Relaxed surfaces of GaSbTi2O8 (P2/m)

Miller indices refer to the conventional cell with roughly a = 9.2 Å, b = 3.0 Å, c = 4.6 Å, beta = 90.3°. A slab's termination, or an adsorbate's site, needn't be the most stable one. Unless it was free, the lattice is the bulk crystal's, which may come from another functional.

A (10-1) slab (6 Ga, 48 O, 6 Sb and 12 Ti atoms), relaxed in r2SCAN:
72
Lattice="6.0063 0 0 0 10.2857 0 0 0 27.166" pbc="T T F"
O 0 8.284 7.838
O 3.003 8.162 7.895
O 1.505 3.657 8.205
O 4.502 3.657 8.205
Ga 0 10.043 8.2
O 1.532 0.541 8.577
O 4.475 0.541 8.577
Ti 1.558 7.282 8.623
Ti 4.449 7.282 8.623
O 3.003 5.947 8.744
O 0 5.99 8.655
Sb 0 4.098 9.359
Sb 3.003 4.068 9.374
O 0 2.273 10.164
O 3.003 2.268 10.173
Ti 1.528 0.971 10.326
Ti 4.479 0.971 10.326
O 1.513 7.874 10.291
O 4.493 7.874 10.291
O 1.499 4.604 10.626
O 4.508 4.604 10.626
O 0 10.103 10.755
O 3.003 10.161 10.887
Ga 0 8.31 11.591
Ga 3.003 8.335 11.592
O 0 6.389 12.137
O 3.003 6.392 12.139
O 1.491 1.663 12.38
O 4.515 1.663 12.38
Ti 1.504 5.311 12.615
Ti 4.502 5.311 12.615
O 1.494 8.695 12.755
O 4.512 8.695 12.755
O 0 3.996 12.921
O 3.003 3.984 12.903
Sb 0 2.131 13.591
Sb 3.003 2.113 13.575
O 3.003 0.249 14.245
O 0 0.261 14.263
O 1.509 5.836 14.411
O 4.497 5.836 14.411
Ti 1.499 9.219 14.551
Ti 4.507 9.219 14.551
O 1.512 2.581 14.786
O 4.494 2.581 14.786
O 0 8.138 15.027
O 3.003 8.141 15.029
Ga 0 6.195 15.574
Ga 3.003 6.22 15.575
O 0 4.369 16.279
O 3.003 4.427 16.411
O 1.505 9.926 16.54
O 4.502 9.926 16.54
Ti 1.475 3.274 16.84
Ti 4.531 3.274 16.84
O 1.49 6.656 16.875
O 4.516 6.656 16.875
O 0 1.976 16.993
O 3.003 1.971 17.002
Sb 3.003 0.147 17.807
Sb 0 0.177 17.791
O 0 8.584 18.422
Ti 1.446 7.248 18.543
Ti 4.561 7.248 18.543
O 3.003 8.541 18.511
O 1.472 3.704 18.589
O 4.535 3.704 18.589
O 1.498 0.587 18.961
O 4.508 0.587 18.961
Ga 3.003 4.487 18.965
O 3.003 6.247 19.328
O 0 6.368 19.271

A (201) slab (4 Ga, 32 O, 4 Sb and 8 Ti atoms), relaxed in r2SCAN:
48
Lattice="3.0031 0 0 0 13.1688 0 0 0 26.9778" pbc="T T F"
O 0 9.831 7.294
O 0 3.289 7.36
O 1.502 11.92 8.301
O 1.502 1.226 8.397
Ti 1.502 3.495 8.389
Ti 1.502 9.646 8.354
O 1.502 5.339 8.514
O 1.502 7.762 8.477
Sb 0 13.134 8.748
Ga 0 6.584 8.781
O 0 9.936 9.744
O 0 3.225 9.838
O 0 13.135 10.623
O 0 6.571 10.69
Ga 0 9.878 11.6
O 1.502 1.94 11.842
Sb 0 3.258 11.785
O 1.502 4.555 11.849
O 1.502 8.589 11.818
Ti 1.502 6.777 11.875
O 1.502 11.16 11.868
Ti 1.502 12.962 12.086
O 0 6.595 13.191
O 0 13.13 13.161
O 0 3.228 13.787
O 0 9.861 13.817
Ti 1.502 10.03 14.892
Ti 1.502 3.046 15.103
O 1.502 5.267 15.128
O 1.502 7.883 15.135
O 1.502 11.832 15.109
O 1.502 1.234 15.16
Sb 0 6.565 15.193
Ga 0 13.114 15.378
O 0 3.252 16.288
O 0 9.856 16.355
O 0 6.598 17.14
O 0 13.056 17.233
Ga 0 3.238 18.197
Sb 0 9.858 18.229
O 1.502 2.061 18.501
O 1.502 4.483 18.464
Ti 1.502 0.177 18.624
Ti 1.502 6.328 18.589
O 1.502 8.597 18.58
O 1.502 11.072 18.676
O 0 6.534 19.618
O 0 13.161 19.684
